Relaxed surfaces of In (Cmcm)

Miller indices refer to the conventional cell with roughly a = 12.0 Å, b = 15.3 Å, c = 5.9 Å. A slab's termination, or an adsorbate's site, needn't be the most stable one. Unless it was free, the lattice is the bulk crystal's, which may come from another functional.

A (241) slab (In80), relaxed in r2SCAN+rVV10 with the first 32 atoms held:
80
Lattice="11.2834 0 0 -0.1011 16.6991 0 0 0 25.1307" pbc="T T F"
In 4.297 5.415 10.494
In 2.938 10.455 10.668
In 4.512 13.408 10.733
In 6.624 15.905 10.886
In 5.563 2.118 10.959
In 9.317 1.291 11.125
In 7.021 7.089 11.198
In 10.775 6.263 11.364
In 9.612 9.175 11.437
In 0.441 11.672 11.59
In 2.015 14.625 11.654
In 0.757 2.965 11.829
In 8.884 13.58 11.864
In 4.494 8.36 12.072
In 2.95 1.053 12.269
In 7.075 4.17 12.345
In 1.043 8.37 12.786
In 5.168 11.487 12.862
In 3.624 4.18 13.059
In 7.361 9.575 13.302
In 10.416 15.659 13.267
In 7.677 0.868 13.541
In 6.002 14.614 13.476
In 9.789 3.365 13.694
In 8.627 6.277 13.767
In 1.097 5.451 13.933
In 10.085 11.248 14.006
In 2.555 10.422 14.172
In 1.393 13.334 14.245
In 3.505 15.831 14.398
In 5.181 2.085 14.462
In 3.821 7.124 14.637
In 2.614 6.387 7.171
In 3.843 10.778 7.741
In 6.229 16.036 7.696
In 1.37 9.224 7.759
In 5.553 13.135 7.818
In 4.143 3.627 7.947
In 10.004 1.764 8.046
In 6.866 2.289 8.149
In 10.782 6.609 8.117
In 5.061 7.976 8.242
In 2.588 13.809 8.316
In 6.733 5.443 8.442
In 1.767 1.759 8.468
In 8.243 8.224 8.618
In 10.253 10.547 8.777
In 8.961 15.623 8.865
In 8.085 12.562 9.202
In 11.098 13.55 9.256
In 1.374 4.56 9.405
In 3.782 16.543 9.496
In 9.113 4.147 9.841
In 6.225 10.347 10.041
In 2.17 7.514 10.13
In 0.336 16.544 10.332
In 7.682 12.695 14.798
In 5.948 5.026 15.001
In 1.893 2.193 15.089
In 10.288 8.393 15.29
In 4.235 12.696 15.634
In 6.745 7.98 15.726
In 8.202 15.689 15.875
In -0.068 16.677 15.929
In 10.34 13.615 16.265
In 9.148 1.993 16.353
In 11.159 4.316 16.513
In 1.385 7.097 16.689
In 6.351 10.781 16.663
In 5.429 15.43 16.815
In 3.057 4.563 16.889
In 8.62 5.931 17.013
In 1.252 10.251 16.982
In 9.398 10.776 17.085
In 3.976 8.913 17.183
In 2.464 16.104 17.313
In 4.275 1.762 17.389
In 6.748 3.316 17.372
In 1.788 13.203 17.435
In 5.504 6.153 17.959
